Relaxed structures: Fm-3m ZrN(100) on Fm-3m ErAs(100)

8 cells of ZrN(100) on 5 of ErAs(100), with [010] along [01-3]; the film is strained by −0.9% and −0.9% in the plane and +0.5% along its normal. The learned potential PET-MAD placed the film on the substrate, for up to three pairs of terminations. DFT then relaxed up to 6 Å on each side of the interface, with the rest of the substrate held and the rest of the film rigid, and the same atoms of each slab alone.

The interface (25 As, 25 Er, 48 N and 48 Zr atoms), relaxed in r2SCAN+rVV10:
146
Lattice="4.0578 8.1156 0 -8.1156 4.0578 0 0 0 40.32" pbc="T T F"
As -2.031 2.033 7.03
As -6.089 6.09 7.03
As -2.031 6.09 7.03
As 2.027 6.091 7.03
As -2.031 10.148 7.03
Er -0.004 0.005 7.177
Er -4.061 4.063 7.177
Er -0.004 4.063 7.177
Er -4.061 8.12 7.177
Er -0.004 8.12 7.177
As -0.004 0.002 10.012
Er -2.031 2.031 9.98
As -4.062 4.06 10.012
As -0.004 4.06 10.012
Er -6.089 6.089 9.98
Er -2.031 6.089 9.98
Er 2.027 6.089 9.98
As -4.061 8.118 10.012
As -0.004 8.118 10.012
Er -2.031 10.146 9.98
Er 0 0 12.903
As -2.029 2.029 12.903
Er -4.058 4.058 12.903
Er 0 4.058 12.903
As -6.087 6.087 12.903
As -2.029 6.087 12.903
As 2.029 6.087 12.903
Er -4.058 8.116 12.903
Er 0 8.116 12.903
As -2.029 10.145 12.903
As -0.002 0.001 15.73
Er -2.006 2.033 15.747
As -4.052 4.053 15.739
As -0.012 8.12 15.742
Er -2.052 10.144 15.741
As -0.012 4.055 15.812
Er -6.085 6.125 15.752
Er -2.03 6.083 15.763
Er 2.015 6.054 15.754
As -4.051 8.122 15.798
Er -8.1 4.069 18.43
Er -4.003 4.08 18.427
Er -0.068 8.075 18.431
Er -4.136 8.235 18.626
Er 0.054 3.948 18.685
As -6.007 6.076 18.667
As 1.95 6.12 18.677
As -2.023 1.931 18.78
As -2.053 6.086 18.834
As -2.038 10.23 18.786
N 0.379 3.646 21.423
Zr 1.46 5.679 21.461
Zr -5.696 6.596 21.451
N -4.615 8.622 21.475
Zr -0.656 1.598 21.569
Zr -1.67 4.658 21.56
Zr -2.566 7.618 21.578
Zr -3.599 10.665 21.591
Zr -4.709 3.557 21.701
N -6.726 4.59 21.662
N -3.693 5.605 21.681
N -0.545 6.673 21.679
N 2.472 7.68 21.68
Zr 0.453 8.725 21.709
N -2.663 2.626 21.751
N -1.591 9.654 21.771
N -0.612 1.583 23.817
N -1.625 4.629 23.815
N 1.446 5.639 23.794
N -5.689 6.632 23.791
N -2.618 7.646 23.817
N -3.637 10.69 23.816
N -4.671 3.593 23.859
Zr 0.433 3.628 23.862
Zr -6.719 4.65 23.921
Zr -3.669 5.653 23.92
Zr -0.573 6.615 23.923
Zr 2.469 7.63 23.923
Zr -4.682 8.639 23.878
N 0.423 8.682 23.862
Zr -2.601 2.624 23.96
Zr -1.642 9.657 23.969
Zr -0.601 1.572 26.209
N -2.63 2.587 26.209
Zr -4.659 3.601 26.209
N 0.413 3.601 26.209
N -6.688 4.615 26.209
Zr -1.616 4.615 26.209
N -3.645 5.63 26.209
Zr 1.428 5.63 26.209
Zr -5.673 6.644 26.209
N -0.601 6.644 26.209
Zr -2.63 7.659 26.209
N 2.442 7.659 26.209
N -4.659 8.673 26.209
Zr 0.413 8.673 26.209
N -1.616 9.688 26.209
Zr -3.645 10.702 26.209
N -0.601 1.572 28.511
Zr -2.63 2.587 28.511
N -4.659 3.601 28.511
Zr 0.413 3.601 28.511
Zr -6.688 4.615 28.511
N -1.616 4.615 28.511
Zr -3.645 5.63 28.511
N 1.428 5.63 28.511
N -5.673 6.644 28.511
Zr -0.601 6.644 28.511
N -2.63 7.659 28.511
Zr 2.442 7.659 28.511
Zr -4.659 8.673 28.511
N 0.413 8.673 28.511
Zr -1.616 9.688 28.511
N -3.645 10.702 28.511
Zr -0.602 1.571 30.793
N -2.629 2.586 30.826
Zr -4.66 3.6 30.793
N 0.414 3.601 30.826
N -6.687 4.615 30.826
Zr -1.617 4.614 30.793
N -3.644 5.63 30.826
Zr 1.427 5.629 30.793
Zr -5.674 6.643 30.793
N -0.6 6.644 30.826
Zr -2.631 7.658 30.793
N 2.443 7.658 30.826
N -4.658 8.673 30.826
Zr 0.412 8.672 30.793
N -1.615 9.687 30.826
Zr -3.646 10.701 30.793
Zr -2.629 2.588 32.986
Zr 0.414 3.602 32.986
Zr -6.687 4.617 32.986
Zr -3.644 5.631 32.986
Zr -0.6 6.645 32.986
Zr 2.443 7.66 32.986
Zr -4.658 8.674 32.986
Zr -1.615 9.689 32.986
N -0.598 1.574 33.197
N -4.656 3.603 33.197
N -1.613 4.617 33.197
N 1.43 5.632 33.197
N -5.671 6.646 33.197
N -2.627 7.661 33.197
N 0.416 8.675 33.197
N -3.642 10.704 33.197

The strained slab of Fm-3m ZrN(100) alone (48 N and 48 Zr atoms), relaxed in r2SCAN+rVV10:
96
Lattice="4.0578 8.1156 0 -8.1156 4.0578 0 0 0 25.6" pbc="T T F"
N -2.639 2.589 7.011
N 0.404 3.604 7.011
N -6.697 4.618 7.011
N -3.654 5.633 7.011
N -0.61 6.647 7.011
N 2.433 7.661 7.011
N -4.668 8.676 7.011
N -1.625 9.69 7.011
Zr -0.61 1.575 7.182
Zr -4.668 3.604 7.182
Zr -1.625 4.618 7.182
Zr 1.419 5.633 7.182
Zr -5.682 6.647 7.182
Zr -2.639 7.661 7.182
Zr 0.405 8.676 7.182
Zr -3.653 10.705 7.182
N -0.61 1.575 9.344
N -4.668 3.604 9.344
N -1.624 4.618 9.344
N 1.419 5.633 9.344
N -5.682 6.647 9.344
N -2.639 7.662 9.344
N 0.405 8.676 9.344
N -3.653 10.705 9.344
Zr -2.639 2.589 9.399
Zr 0.405 3.604 9.399
Zr -6.697 4.618 9.399
Zr -3.653 5.633 9.399
Zr -0.61 6.647 9.399
Zr 2.434 7.662 9.399
Zr -4.668 8.676 9.399
Zr -1.625 9.691 9.399
Zr -0.61 1.575 11.65
N -2.639 2.589 11.65
Zr -4.668 3.604 11.65
N 0.405 3.604 11.65
N -6.697 4.618 11.65
Zr -1.624 4.618 11.65
N -3.653 5.633 11.65
Zr 1.419 5.633 11.65
Zr -5.682 6.647 11.65
N -0.61 6.647 11.65
Zr -2.639 7.662 11.65
N 2.434 7.662 11.65
N -4.668 8.676 11.65
Zr 0.405 8.676 11.65
N -1.624 9.691 11.65
Zr -3.653 10.705 11.65
N -0.61 1.575 13.952
Zr -2.639 2.589 13.952
N -4.668 3.604 13.952
Zr 0.405 3.604 13.952
Zr -6.697 4.618 13.952
N -1.624 4.618 13.952
Zr -3.653 5.633 13.952
N 1.419 5.633 13.952
N -5.682 6.647 13.952
Zr -0.61 6.647 13.952
N -2.639 7.662 13.952
Zr 2.434 7.662 13.952
Zr -4.668 8.676 13.952
N 0.405 8.676 13.952
Zr -1.624 9.691 13.952
N -3.653 10.705 13.952
Zr -0.611 1.574 16.235
Zr -4.669 3.603 16.235
Zr -1.625 4.617 16.235
Zr 1.418 5.632 16.235
Zr -5.683 6.646 16.235
Zr -2.64 7.66 16.235
Zr 0.404 8.675 16.235
Zr -3.654 10.704 16.235
N -2.638 2.589 16.267
N 0.406 3.603 16.267
N -6.695 4.618 16.267
N -3.652 5.632 16.267
N -0.609 6.647 16.267
N 2.435 7.661 16.267
N -4.667 8.676 16.267
N -1.623 9.69 16.267
Zr -2.638 2.59 18.427
Zr 0.406 3.605 18.427
Zr -6.696 4.619 18.427
Zr -3.652 5.634 18.427
Zr -0.609 6.648 18.427
Zr 2.435 7.663 18.427
Zr -4.667 8.677 18.427
Zr -1.623 9.692 18.427
N -0.607 1.577 18.638
N -4.665 3.606 18.638
N -1.621 4.62 18.638
N 1.422 5.635 18.638
N -5.679 6.649 18.638
N -2.636 7.664 18.638
N 0.407 8.678 18.638
N -3.65 10.707 18.638
